Relaxed point defects in MgHg3S4 (P-43m)

Each is one defect in a periodic cell, named by the atoms that it adds and removes. Nearby atoms may have rearranged, and its site needn't be the most stable one. Unless it was free, the lattice is the bulk crystal's, which may come from another functional.

One Hg vacancy (Hg23Mg8S32), relaxed in r2SCAN+rVV10:
63
Lattice="11.6603 0 0 0 11.6603 0 0 0 11.6603" pbc="T T T"
Mg 5.827 5.861 0.047
Hg 8.591 8.697 0.024
Hg 3.068 8.794 0.024
Mg 5.832 11.629 0.047
S 0.708 2.136 1.337
S 10.951 3.694 1.337
S 7.435 1.286 1.381
S 4.224 4.544 1.381
S 1.599 7.074 1.351
S 10.06 10.417 1.351
S 7.357 7.08 1.533
S 4.302 10.41 1.533
Hg -0.001 8.745 1.977
Hg 5.83 2.915 2.178
Hg 5.83 8.745 2.567
Hg 8.777 0.043 3.42
Hg 2.882 5.787 3.42
Hg 8.709 5.847 3.776
Hg 2.95 11.643 3.776
S 10.459 7.378 4.233
S 1.2 10.113 4.233
S 4.566 1.619 4.328
S 10.439 1.558 4.333
S 7.093 4.211 4.328
S 1.22 4.272 4.333
S 4.512 7.343 4.429
S 7.148 10.148 4.429
Mg 5.807 0.053 5.794
Hg 8.796 2.725 5.786
Hg 2.863 3.105 5.786
Mg 5.852 5.777 5.794
Mg 0.052 5.851 5.773
Hg 8.853 8.74 5.755
Hg 2.806 8.75 5.755
Mg 11.607 11.639 5.773
S 1.5 1.334 7.125
S 10.16 4.496 7.125
S 7.333 7.184 7.178
S 4.326 10.306 7.178
S 7.181 1.424 7.264
S 4.478 4.406 7.264
S 1.379 7.302 7.267
S 10.28 10.188 7.267
Hg -0.001 2.915 8.422
Hg 5.83 8.745 8.474
Hg 3.023 5.949 8.692
Hg 8.636 11.542 8.692
Hg 2.86 0.004 8.818
Hg 8.799 5.826 8.818
Hg 5.83 2.915 8.86
Hg -0.001 8.745 8.919
S 10.217 1.421 9.944
S 1.442 4.41 9.944
S 4.515 7.315 10.208
S 7.145 10.175 10.208
S 4.365 1.43 10.356
S 7.294 4.4 10.356
S 10.283 7.166 10.408
S 1.376 10.325 10.408
Mg 11.483 0.21 11.596
Hg 2.723 2.93 11.597
Hg 8.936 2.9 11.597
Mg 0.177 5.62 11.596

One interstitial Al atom (AlHg18Mg6S24, charge +3), relaxed in r2SCAN+rVV10:
49
Lattice="-5.8302 -5.8302 5.8302 -5.8302 5.8302 5.8302 -5.8302 0 -11.6603" pbc="T T T"
S -7.22 1.322 -7.355
Hg -8.745 -2.586 -5.841
Mg -11.645 0.008 -5.828
Mg -5.849 0.011 -5.831
Hg -8.745 2.564 -5.833
S -10.112 -4.554 -4.541
S -12.991 -1.519 -4.488
S -7.173 -1.398 -4.371
S -10.269 1.32 -4.31
Hg -11.503 3.143 -3.183
Hg -3.045 0 -2.955
Hg -8.627 -0.02 -2.848
Hg -11.806 -2.693 -2.653
Hg -5.557 2.742 -2.734
S -4.502 -1.391 -1.46
S -10.143 -1.421 -1.385
S -7.232 1.474 -1.395
S -15.925 -1.304 -1.286
S -13.213 1.276 -1.29
S -10.331 4.311 -1.338
Al -14.577 0 0
Mg -11.508 0.004 0.019
Mg -5.831 0.023 -0.002
Mg -0.159 0.004 -0.016
Hg -8.605 -2.875 0.062
Hg -8.689 2.932 0.074
S -10.257 -4.357 1.313
S -13.231 -1.305 1.288
S -1.521 -1.426 1.385
S -10.142 1.385 1.435
S -4.42 1.475 1.381
S -7.244 4.502 1.44
S -7.159 -1.394 1.454
Hg -6.091 2.735 2.726
Hg -3.034 -0.016 2.843
Hg -8.614 0 2.943
Hg -11.596 2.824 2.851
Hg -5.885 -3.011 2.963
Hg -14.611 -0.032 3.263
S -7.343 -4.447 4.383
S -4.493 -1.395 4.364
S -10.242 -1.324 4.388
S -13.031 1.446 4.422
S -7.227 1.47 4.509
Hg -8.787 -2.896 5.741
Hg -8.876 2.956 5.746
Mg -11.66 0.017 5.83
S -10.28 1.448 7.226
Hg -8.712 -0.033 8.4

One interstitial Al atom (AlHg18Mg6S24, charge +1), loosely relaxed in r2SCAN+rVV10:
49
Lattice="-5.8302 -5.8302 5.8302 -5.8302 5.8302 5.8302 -5.8302 0 -11.6603" pbc="T T T"
S -7.188 1.464 -7.402
Mg -5.771 0.228 -5.87
Hg -8.658 2.874 -5.895
Hg -8.653 -1.524 -5.798
S -12.92 -1.495 -4.467
S -10.251 1.447 -4.405
S -10.297 -4.986 -4.29
S -7.025 -0.955 -4.197
Hg -11.554 3.236 -3.216
Hg -11.382 -3.007 -3.143
Hg -14.339 -0.16 -2.874
Hg -3.207 -0.041 -2.854
Hg -8.774 0.296 -2.688
S -4.768 -1.564 -1.691
S -10.065 -1.554 -1.548
S -7.149 1.587 -1.339
S -13.163 1.313 -1.227
S -10.451 4.155 -1.16
Mg -11.441 -0.164 -0.143
Mg -5.748 -0.027 -0.097
Hg -8.487 -2.68 0.131
Hg -8.597 2.779 0.416
Al -14.042 0.786 0.804
S -10.159 -4.213 1.332
S -1.647 -1.477 1.312
S -13.146 -1.292 1.343
S -4.454 1.495 1.317
S -10.132 1.181 1.411
S -7.263 4.539 1.522
S -6.946 -1.386 1.561
Hg -12.544 2.239 2.09
Hg -5.808 -3.339 2.847
Hg -2.964 0.124 2.792
Hg -5.832 2.927 2.904
Hg -11.51 -2.861 2.962
Hg -8.533 0.021 2.967
Hg -14.54 -0.133 4.121
S -4.56 -1.37 4.29
S -7.343 -4.499 4.406
S -10.174 -1.333 4.418
S -4.393 4.385 4.391
S -7.248 1.546 4.49
S -12.866 1.453 4.678
Hg -9.087 3.001 5.57
Mg -5.963 5.67 5.738
Hg -8.708 -2.86 5.794
Mg -5.87 0.084 5.806
Mg -11.51 -0.054 5.986
S -9.997 1.314 7.271

One interstitial Al atom (AlHg18Mg6S24, charge +2, atomic moments summing to 0.6 μB), relaxed in r2SCAN+rVV10:
49
Lattice="-5.8302 -5.8302 5.8302 -5.8302 5.8302 5.8302 -5.8302 0 -11.6603" pbc="T T T"
S -7.196 1.31 -7.369
Hg -8.745 -2.592 -5.838
Mg -11.646 0.003 -5.831
Mg -5.85 0.005 -5.829
Hg -8.746 2.547 -5.831
S -10.118 -4.569 -4.559
S -7.175 -1.39 -4.36
S -10.296 1.307 -4.295
Hg -11.561 3.101 -3.14
Hg -3.049 -0.006 -2.968
Hg -8.648 -0.009 -2.848
Hg -5.587 2.759 -2.757
Hg -11.746 -2.736 -2.697
S -4.508 -1.379 -1.46
S -10.14 -1.411 -1.363
S -7.227 1.474 -1.389
S -15.937 -1.295 -1.289
S -13.205 1.264 -1.275
S -10.337 4.3 -1.323
Al -14.577 -0.014 -0.001
Mg -11.499 0.01 0.034
Mg -5.831 0.03 -0.002
Mg -0.167 0.01 -0.033
Hg -8.607 -2.866 0.07
Hg -8.686 2.941 0.071
S -10.264 -4.353 1.311
S -13.22 -1.295 1.289
S -1.523 -1.416 1.365
S -10.126 1.386 1.446
S -4.424 1.473 1.374
S -7.226 4.507 1.446
S -7.151 -1.382 1.454
Hg -6.06 2.752 2.746
Hg -3.013 -0.007 2.846
Hg -11.61 2.822 2.847
Hg -5.87 -3.014 2.968
Hg -8.61 -0.007 2.956
Hg -14.622 -0.043 3.256
S -7.358 -4.444 4.373
S -4.491 -1.387 4.354
S -10.26 -1.319 4.383
S -13.039 1.454 4.429
S -7.221 1.475 4.508
Hg -8.79 -2.884 5.745
Hg -8.874 2.965 5.74
Mg -11.661 0.035 5.829
S -7.156 -1.529 7.157
S -10.273 1.455 7.218
Hg -8.702 -0.042 8.408

One interstitial Na atom (Hg36Mg12NaS48, charge +1), relaxed in r2SCAN+rVV10:
97
Lattice="5.8302 11.6603 5.8302 5.8302 5.8302 -11.6603 -5.8302 11.6603 -5.8302" pbc="T T T"
Hg 2.911 11.664 -14.577
Hg 2.908 17.292 -14.575
S 4.413 18.898 -13.067
S 1.379 16.041 -13.043
Mg 5.819 11.657 -11.667
Mg 5.826 17.487 -11.658
Mg 5.827 29.141 -11.66
Hg 2.927 14.552 -11.638
Mg -0.014 17.472 -11.649
Mg 5.837 23.319 -11.649
Hg 2.901 20.41 -11.463
S 4.377 10.269 -10.281
S 1.397 13.06 -10.259
S 7.207 13.099 -10.28
S 4.411 16.086 -10.254
S 7.232 18.895 -10.256
S 7.238 24.733 -10.25
S -1.424 16.072 -10.246
S 1.375 18.867 -10.215
S 4.439 21.935 -10.211
Hg 5.624 8.736 -8.751
Hg 0.017 14.589 -8.764
Hg 5.796 26.209 -8.754
Hg 2.894 11.683 -8.733
Hg 5.81 14.599 -8.732
Hg 2.924 17.472 -8.716
Hg 8.741 17.491 -8.746
Hg 5.849 20.386 -8.723
Hg 2.891 23.346 -8.719
S -1.381 13.031 -7.274
S 4.385 7.202 -7.212
S 1.41 10.241 -7.248
S 7.237 10.243 -7.25
S 4.432 13.054 -7.242
S 1.401 16.07 -7.23
S 7.24 16.08 -7.242
S 4.422 18.892 -7.233
S 10.253 18.887 -7.235
S 1.408 21.903 -7.234
S 7.239 21.918 -7.245
S 4.417 24.723 -7.222
Hg -2.912 14.569 -6.032
Hg 2.941 14.581 -5.85
Hg 8.717 20.381 -5.862
Hg 2.895 8.755 -5.813
Mg 0.007 11.641 -5.838
Mg 5.832 11.649 -5.83
Hg 8.726 14.594 -5.806
Mg -0.002 17.479 -5.823
Mg 5.827 17.478 -5.829
Hg 2.913 20.397 -5.833
Mg 5.824 23.306 -5.83
S 1.441 13.037 -4.45
S 1.399 7.23 -4.429
S -1.389 10.213 -4.445
S 4.427 10.239 -4.426
S -4.424 13.067 -4.424
S 7.232 13.062 -4.427
S -1.415 16.07 -4.415
S 4.421 16.071 -4.419
S 10.252 16.085 -4.413
S 1.402 18.892 -4.425
S 7.232 18.892 -4.427
S 4.42 21.895 -4.426
Hg 2.923 5.853 -2.93
Hg 0.022 8.726 -2.901
Hg 5.807 8.754 -2.883
Hg 2.942 11.642 -2.903
Na -2.922 14.571 -2.92
Hg 0.194 14.566 -2.907
Hg 5.827 14.568 -2.915
Hg 2.937 17.514 -2.934
Hg 8.709 17.465 -2.926
Hg 0.026 20.427 -2.931
Hg 5.83 20.4 -2.924
Hg 2.902 23.296 -2.947
S 1.379 4.438 -1.445
S -1.411 7.237 -1.41
S 4.416 7.223 -1.393
S 1.402 10.258 -1.414
S 4.427 13.061 -1.405
S 1.447 16.104 -1.385
S 7.231 16.067 -1.406
S -1.38 18.932 -1.378
S 4.436 18.892 -1.41
S 1.414 21.916 -1.404
Hg 2.925 8.768 -0.02
Mg 5.827 11.649 0.003
Hg 2.937 14.554 0.021
Hg 8.733 14.57 0.001
Mg 5.827 17.476 -0.001
Hg 2.906 20.378 -0.032
S 4.414 10.249 1.414
S 7.231 13.062 1.406
S 4.414 16.086 1.414
Hg 2.918 6.029 2.915
Hg 5.802 14.553 2.893

One interstitial Zn atom (Hg18Mg6S24Zn), relaxed in r2SCAN+rVV10:
49
Lattice="-5.8302 -5.8302 5.8302 -5.8302 5.8302 5.8302 -5.8302 0 -11.6603" pbc="T T T"
Hg -8.717 -0.017 -8.705
S -10.253 -1.418 -7.214
S -7.276 1.47 -7.248
Mg -5.76 0.124 -5.917
Hg -8.756 2.979 -5.777
Hg -8.858 -2.814 -5.653
S -10.465 -4.499 -4.503
S -7.165 -1.223 -4.505
S -10.28 1.457 -4.431
S -4.47 1.497 -4.391
Hg -11.79 -2.917 -3.02
Hg -3.03 -0.026 -2.989
Hg -8.68 0.14 -2.981
Hg -11.708 2.952 -2.914
Hg -6.03 -2.812 -2.806
Hg -14.525 0.008 -2.743
S -9.958 -1.672 -1.685
S -4.44 -1.45 -1.402
S -7.205 1.454 -1.399
S -10.235 4.42 -1.418
S -12.892 1.317 -1.329
Mg -11.315 -0.315 -0.326
Mg -5.801 0.021 -0.003
Hg -8.774 2.879 0.032
Hg -8.639 -2.936 0.16
S -12.945 -1.319 1.265
Zn -12.969 1.263 1.303
S -10.325 1.291 1.286
S -1.493 -1.463 1.399
S -4.381 1.396 1.415
S -7.202 -1.332 1.463
S -7.282 4.37 1.457
Hg -5.847 -2.916 2.932
Hg -8.833 0.025 2.911
Hg -5.818 2.864 2.892
Hg -11.714 -2.774 2.954
Hg -14.709 0.18 3.043
S -7.32 -4.444 4.342
S -7.26 1.399 4.394
S -4.464 4.396 4.416
S -10.232 -1.398 4.483
S -12.999 1.333 4.637
Mg -5.98 5.755 5.745
Hg -8.696 -2.942 5.833
Mg -5.837 0.027 5.816
Hg -8.801 2.811 5.826
Mg -11.593 -0.067 5.996
S -7.293 -1.327 7.221
S -10.207 1.385 7.367

One interstitial Zn atom (Hg36Mg12S48Zn, charge +2), relaxed in r2SCAN+rVV10:
97
Lattice="5.8302 11.6603 5.8302 5.8302 5.8302 -11.6603 -5.8302 11.6603 -5.8302" pbc="T T T"
S 1.344 18.829 -16.012
Hg 2.888 17.419 -14.571
S 4.416 13.012 -13.056
S 1.386 16.034 -13.038
S 4.347 18.803 -12.999
Hg 2.93 14.546 -11.703
Hg 2.903 8.74 -11.644
Mg 5.814 11.608 -11.645
Mg -0.022 17.441 -11.644
Mg 5.798 17.428 -11.61
Hg 2.876 20.341 -11.561
Mg 5.818 23.26 -11.621
S 1.449 12.997 -10.271
S -1.491 16.096 -10.25
S 4.395 10.233 -10.229
S 4.394 16.002 -10.205
S 1.343 18.838 -10.181
S 7.206 18.849 -10.226
S 4.404 21.853 -10.22
S 7.197 24.699 -10.227
Hg -0.004 14.559 -9.012
Hg 5.895 14.532 -8.765
Hg 2.98 17.538 -8.778
Hg 5.756 8.747 -8.719
Hg 2.866 11.603 -8.685
Hg 8.738 17.484 -8.708
Hg 5.811 20.35 -8.706
Hg 2.921 23.301 -8.727
Hg 8.693 23.307 -8.721
Hg 5.802 26.218 -8.725
Hg 8.663 11.714 -8.646
S 4.478 12.982 -7.279
S 4.418 7.189 -7.228
S 1.403 10.163 -7.226
S 7.262 10.164 -7.229
S -1.338 13.103 -7.165
S 7.249 16.022 -7.23
S 4.394 18.849 -7.176
S 10.242 18.872 -7.202
S 1.399 21.925 -7.212
S 7.216 21.864 -7.229
S 4.421 24.692 -7.213
S 1.349 15.95 -7.15
Hg -3.193 14.471 -5.867
Hg 2.9 8.653 -5.823
Mg -0.011 11.512 -5.803
Mg 5.857 11.594 -5.831
Zn -0.002 14.507 -5.804
Hg 3.183 14.473 -5.772
Hg 8.758 14.509 -5.828
Mg 5.84 17.423 -5.82
Mg 11.627 17.445 -5.802
Mg -0.007 17.528 -5.805
Hg 2.911 20.429 -5.82
Mg 5.826 23.279 -5.82
S -1.366 15.948 -4.469
S 1.391 7.187 -4.409
S -1.45 10.181 -4.388
S 4.391 10.219 -4.444
S 7.237 13.018 -4.423
S 1.331 13.097 -4.448
S 10.226 16.026 -4.414
S 4.431 16.082 -4.355
S 1.394 18.931 -4.409
S 7.235 18.861 -4.436
S 4.449 21.878 -4.377
Hg 2.757 23.145 -3.048
Hg -0.03 8.668 -2.922
Hg 5.819 8.782 -2.883
Hg 5.891 14.542 -2.911
Hg 2.872 17.531 -2.931
Hg 8.745 17.479 -2.934
Hg 5.839 20.307 -2.896
Hg -0.017 20.432 -2.897
Hg 2.918 5.876 -2.849
Hg 3.04 11.486 -2.751
Hg -0.048 14.547 -2.609
S 1.375 4.413 -1.438
S 4.42 7.262 -1.382
S 1.352 10.212 -1.407
S 4.411 13.089 -1.397
S 1.447 16.083 -1.369
S 7.238 16.074 -1.411
S -1.37 18.845 -1.416
S 4.411 18.85 -1.389
S 1.417 21.885 -1.354
Hg 8.731 14.549 -0.051
Hg 2.922 8.781 0.018
Mg 5.823 11.687 0.021
Mg 5.814 17.436 0.017
Hg 2.904 20.317 0.028
Hg 2.89 14.53 0.077
S 1.443 7.183 1.373
S 4.416 10.269 1.427
S 7.229 13.099 1.432
S 4.382 16.069 1.433
Hg 5.741 14.553 2.928

One interstitial Ag atom (AgHg18Mg6S24, charge +1), relaxed in r2SCAN+rVV10:
49
Lattice="-5.8302 -5.8302 5.8302 -5.8302 5.8302 5.8302 -5.8302 0 -11.6603" pbc="T T T"
S -7.235 1.382 -7.278
Hg -8.738 -2.825 -5.834
Mg -5.829 0.005 -5.836
Hg -8.734 2.797 -5.842
S -10.33 -4.383 -4.376
S -7.216 -1.407 -4.418
S -10.249 1.39 -4.401
S -4.406 1.408 -4.447
Hg -11.592 3.021 -3.024
Hg -8.711 -0.009 -2.922
Hg -2.93 -0.012 -2.921
Hg -11.727 -2.797 -2.81
Hg -5.703 2.81 -2.809
S -12.994 1.438 -1.46
S -10.191 -1.404 -1.399
S -4.427 -1.398 -1.415
S -7.249 1.406 -1.399
S -10.253 4.405 -1.395
Hg -8.709 -2.924 0.016
Ag -14.575 -0.018 0.01
Mg -11.57 0.011 0.007
Mg -5.832 -0.004 0
Mg -0.092 0.016 -0.008
Hg -8.728 2.912 0.012
S -12.976 -1.462 1.445
S -7.234 -1.401 1.412
S -1.464 -1.409 1.395
S -10.215 1.426 1.429
S -4.409 1.409 1.39
S -7.247 4.445 1.399
Hg -5.946 2.812 2.808
Hg -5.856 -2.909 2.92
Hg -8.733 -0.015 2.91
Hg -2.955 -0.017 2.906
Hg -11.626 2.921 2.906
Hg -14.554 -0.011 3.021
S -7.274 -4.405 4.393
S -10.242 -1.382 4.432
S -4.442 -1.408 4.417
S -13.043 1.435 4.41
S -7.252 1.403 4.436
S -4.51 4.375 4.384
Hg -8.751 -2.915 5.811
Mg -11.663 0.014 5.829
Mg -5.831 0.006 5.832
Hg -8.771 2.909 5.797
S -7.24 -1.417 7.224
S -10.277 1.442 7.236
Hg -8.779 -0.005 8.632

One interstitial Ag atom (AgHg18Mg6S24, charge +3, atomic moments summing to 1.5 μB), relaxed in r2SCAN+rVV10:
49
Lattice="-5.8302 -5.8302 5.8302 -5.8302 5.8302 5.8302 -5.8302 0 -11.6603" pbc="T T T"
S -7.241 1.363 -7.288
Hg -8.741 -2.789 -5.833
Mg -11.663 -0.006 -5.825
Mg -5.83 -0.006 -5.836
Hg -8.74 2.739 -5.838
S -4.413 1.431 -4.474
S -10.318 -4.418 -4.403
S -7.205 -1.43 -4.415
S -10.248 1.368 -4.383
Hg -11.58 3.018 -3.039
Hg -8.68 -0.025 -2.916
Hg -2.953 0.022 -2.923
Hg -11.741 -2.804 -2.797
Hg -5.653 2.813 -2.798
S -10.174 -1.428 -1.428
S -4.43 -1.378 -1.416
S -13.011 1.407 -1.428
S -7.243 1.434 -1.427
S -10.26 4.379 -1.39
Hg -8.679 -2.912 0.018
Ag -14.576 -0.022 0.01
Mg -11.512 -0.003 0.001
Mg -5.831 0.026 -0.001
Mg -0.148 -0.003 0
Hg -8.693 2.916 0.027
S -13.003 -1.446 1.411
S -7.229 -1.382 1.413
S -1.488 -1.436 1.423
S -10.199 1.438 1.423
S -4.412 1.434 1.421
S -7.248 4.481 1.412
Hg -5.992 2.82 2.793
Hg -5.891 -2.913 2.901
Hg -8.708 0.018 2.911
Hg -2.98 -0.032 2.906
Hg -11.589 2.917 2.921
Hg -14.559 -0.028 3.064
S -7.285 -4.395 4.397
S -4.455 -1.429 4.416
S -10.24 -1.347 4.417
S -13.046 1.441 4.39
S -4.486 4.388 4.418
S -7.24 1.428 4.46
Hg -8.79 -2.917 5.787
Mg -11.661 0.041 5.829
Hg -8.804 2.914 5.788
S -7.239 -1.45 7.215
S -10.269 1.444 7.261
Hg -8.761 -0.022 8.594

One interstitial Ag atom (AgHg18Mg6S24, charge -1), relaxed in r2SCAN+rVV10:
49
Lattice="-5.8302 -5.8302 5.8302 -5.8302 5.8302 5.8302 -5.8302 0 -11.6603" pbc="T T T"
Hg -8.744 0.001 -8.71
S -7.237 1.364 -7.211
Hg -8.747 -2.903 -5.828
Mg -5.807 -0.009 -5.822
Hg -8.727 2.916 -5.841
S -10.245 1.388 -4.467
S -10.414 -4.361 -4.374
S -7.219 -1.406 -4.429
S -4.379 1.363 -4.426
Hg -8.751 0.012 -2.973
Hg -11.606 3.005 -3.034
Hg -2.889 -0.088 -2.938
Hg -11.728 -2.808 -2.79
Hg -5.717 2.791 -2.797
S -12.921 1.452 -1.457
S -10.176 -1.374 -1.376
S -4.431 -1.41 -1.421
S -7.255 1.361 -1.38
S -10.239 4.452 -1.424
Hg -8.764 2.927 -0.072
Hg -8.746 -2.941 0.008
Ag -14.579 -0.03 0.013
Mg -11.541 0.032 0.041
Mg -5.832 -0.03 0
Mg -0.12 0.043 -0.045
S -7.24 4.433 1.333
S -7.234 -1.414 1.417
S -1.474 -1.381 1.365
S -4.4 1.367 1.367
S -12.862 -1.461 1.495
S -10.179 1.449 1.451
Hg -5.926 2.787 2.8
Hg -5.826 -2.901 2.939
Hg -8.778 -0.086 2.921
Hg -14.54 0.017 2.921
Hg -11.661 2.922 2.887
S -4.62 4.38 4.335
S -7.312 -4.384 4.365
S -4.439 -1.402 4.427
S -13.039 1.449 4.423
S -7.28 1.362 4.415
S -10.244 -1.389 4.503
Mg -11.659 0.05 5.835
Mg -5.847 0.002 5.817
Hg -8.738 2.897 5.8
Hg -8.709 -2.901 5.889
S -7.253 -1.362 7.248
S -10.274 1.459 7.235
Hg -8.789 0.02 8.733

One interstitial Ag atom (AgHg18Mg6S24, atomic moments summing to 0.7 μB), relaxed in r2SCAN+rVV10:
49
Lattice="-5.8302 -5.8302 5.8302 -5.8302 5.8302 5.8302 -5.8302 0 -11.6603" pbc="T T T"
S -7.233 1.372 -7.253
Hg -8.743 -2.861 -5.832
Mg -5.819 0.002 -5.829
Hg -8.734 2.835 -5.839
S -10.366 -4.385 -4.377
S -7.216 -1.404 -4.424
S -10.252 1.383 -4.422
S -4.395 1.396 -4.439
Hg -11.599 3.012 -3.019
Hg -8.724 -0.002 -2.939
Hg -2.922 -0.038 -2.927
Hg -11.725 -2.807 -2.808
Hg -5.713 2.812 -2.811
S -12.961 1.434 -1.457
S -10.183 -1.396 -1.389
S -4.433 -1.401 -1.416
S -7.248 1.394 -1.391
S -10.246 4.424 -1.4
Hg -8.716 -2.928 0.01
Ag -14.577 -0.024 0.009
Mg -11.554 0.016 0.02
Mg -5.832 -0.008 0
Mg -0.108 0.022 -0.021
Hg -8.742 2.919 -0.018
S -7.228 -1.405 1.414
S -1.47 -1.401 1.384
S -10.199 1.432 1.44
S -4.409 1.399 1.38
S -7.245 4.446 1.375
S -12.932 -1.458 1.458
Hg -5.936 2.811 2.81
Hg -5.839 -2.908 2.931
Hg -8.74 -0.039 2.915
Hg -2.94 -0.009 2.922
Hg -11.642 2.922 2.893
Hg -14.551 -0.001 2.98
S -7.289 -4.399 4.38
S -4.443 -1.403 4.421
S -13.039 1.44 4.414
S -7.263 1.393 4.429
S -4.554 4.378 4.37
S -10.243 -1.38 4.455
Hg -8.737 -2.909 5.836
Mg -11.662 0.028 5.83
Mg -5.839 0.006 5.825
Hg -8.765 2.907 5.802
S -7.245 -1.4 7.226
S -10.277 1.445 7.235
Hg -8.778 0 8.673

One interstitial Ag atom (AgHg18Mg6S24, charge +2, atomic moments summing to 0.7 μB), relaxed in r2SCAN+rVV10:
49
Lattice="-5.8302 -5.8302 5.8302 -5.8302 5.8302 5.8302 -5.8302 0 -11.6603" pbc="T T T"
S -7.233 1.373 -7.283
Hg -8.739 -2.798 -5.836
Mg -5.825 0.004 -5.837
Hg -8.74 2.756 -5.839
S -4.409 1.423 -4.461
S -10.321 -4.394 -4.393
S -7.203 -1.415 -4.418
S -10.257 1.377 -4.386
Hg -11.591 3.026 -3.032
Hg -8.692 -0.021 -2.922
Hg -2.945 0.001 -2.924
Hg -11.735 -2.797 -2.806
Hg -5.673 2.811 -2.802
S -10.179 -1.416 -1.414
S -4.429 -1.386 -1.413
S -12.998 1.426 -1.431
S -7.244 1.423 -1.416
S -10.255 4.395 -1.394
Hg -8.692 -2.92 0.013
Ag -14.573 -0.022 0.008
Mg -11.53 0.008 0.003
Mg -5.833 0.011 0.002
Mg -0.117 0.006 -0.003
Hg -8.712 2.912 0.014
S -12.987 -1.455 1.413
S -7.231 -1.396 1.412
S -1.48 -1.419 1.409
S -10.203 1.436 1.428
S -4.412 1.423 1.405
S -7.25 4.459 1.405
Hg -5.973 2.814 2.799
Hg -5.877 -2.913 2.911
Hg -8.721 -0.001 2.908
Hg -2.971 -0.02 2.91
Hg -11.604 2.919 2.915
Hg -14.553 -0.021 3.033
S -7.28 -4.404 4.394
S -10.244 -1.364 4.422
S -4.455 -1.416 4.419
S -13.043 1.437 4.398
S -7.251 1.413 4.444
S -4.497 4.37 4.408
Hg -8.766 -2.917 5.802
Mg -11.663 0.024 5.832
Mg -5.84 0.002 5.835
Hg -8.788 2.907 5.793
S -7.245 -1.43 7.222
S -10.275 1.441 7.251
Hg -8.769 -0.011 8.625

One interstitial C atom (CHg18Mg6S24, charge +2), loosely relaxed in r2SCAN+rVV10:
49
Lattice="-5.8302 -5.8302 5.8302 -5.8302 5.8302 5.8302 -5.8302 0 -11.6603" pbc="T T T"
S -7.271 1.291 -7.267
Hg -8.943 -2.186 -5.781
Mg -5.918 -0.113 -5.815
Hg -8.684 2.935 -5.775
S -9.756 -4.651 -4.639
S -4.402 1.324 -4.557
S -10.195 1.192 -4.44
S -7.238 -1.43 -4.258
Hg -11.593 2.981 -3.637
Hg -2.928 -0.112 -2.86
Hg -14.363 0.291 -2.873
Hg -12.018 -2.772 -2.755
Hg -5.484 2.561 -2.753
Hg -8.727 -0.007 -2.71
S -4.62 -1.456 -1.59
S -15.944 -1.41 -1.53
S -10.239 -1.568 -1.429
S -7.274 1.496 -1.38
S -10.602 4.083 -1.416
S -13.308 1.286 -0.767
Mg -5.876 -0.039 -0.058
Mg -11.421 -0.098 0.049
Hg -8.658 -2.857 0.132
Hg -8.773 3.02 0.074
C -14.026 0.57 0.626
S -1.493 -1.252 1.292
S -13.417 -0.914 1.287
S -4.475 1.428 1.285
S -10.057 1.297 1.428
S -7.238 4.458 1.386
S -7.144 -1.444 1.467
Hg -5.872 -3.345 2.703
Hg -11.695 2.58 2.745
Hg -3.077 0.093 2.877
Hg -5.734 2.978 2.875
Hg -8.511 -0.017 3.045
Hg -14.951 -0.011 3.603
S -4.623 -1.471 4.173
S -10.262 -1.406 4.3
S -7.289 -4.452 4.415
S -13.141 1.391 4.435
S -7.185 1.548 4.444
Mg -5.859 -0.025 5.714
Hg -8.847 3.076 5.665
Hg -8.762 -2.865 5.816
Mg -11.663 -0.045 5.753
S -10.132 1.341 7.027
S -7.221 -1.418 7.166
Mg -11.548 -0.027 11.505

One interstitial C atom (CHg18Mg6S24, charge +4), loosely relaxed in r2SCAN+rVV10:
49
Lattice="-5.8302 -5.8302 5.8302 -5.8302 5.8302 5.8302 -5.8302 0 -11.6603" pbc="T T T"
S -7.256 1.317 -7.269
Hg -9.019 2.69 -6.143
Hg -8.834 -2.147 -5.846
Mg -5.875 0.007 -5.738
S -9.748 -4.672 -4.606
S -12.975 -1.426 -4.392
S -10.18 1.33 -4.354
S -7.154 -1.46 -4.292
Hg -11.433 3.201 -3.412
Hg -2.941 -0.054 -2.908
Hg -8.577 0.033 -2.824
Hg -5.39 2.661 -2.627
Hg -11.92 -2.66 -2.529
S -4.502 -1.411 -1.483
S -10.108 -1.445 -1.429
S -7.203 1.498 -1.381
S -10.498 4.189 -1.291
S -13.453 1.175 -0.864
Mg -11.434 -0.054 -0.004
Mg -5.83 -0.003 -0.014
Hg -8.608 -2.849 0.111
Hg -8.678 2.915 0.11
C -14.168 0.454 0.508
S -13.462 -0.932 1.225
S -10.207 -4.386 1.339
S -1.448 -1.252 1.343
S -4.401 1.462 1.309
S -10.085 1.299 1.419
S -7.239 4.515 1.373
S -7.13 -1.405 1.465
Hg -5.982 2.796 2.708
Hg -5.879 -3.169 2.805
Hg -3.066 0.023 2.842
Hg -11.469 2.737 2.835
Hg -8.573 -0.066 3
Hg -14.691 -0.079 3.736
S -4.627 -1.375 4.274
S -4.55 4.343 4.312
S -7.284 -4.421 4.405
S -13.015 1.48 4.422
S -7.215 1.48 4.449
S -10.201 -1.337 4.45
Hg -8.713 3.059 5.683
Hg -8.671 -2.869 5.827
Mg -11.614 0.073 5.841
Mg -5.848 0.065 5.835
S -10.109 1.476 7.159
Hg -9.002 -0.28 8.491
Mg -11.637 0.045 11.553
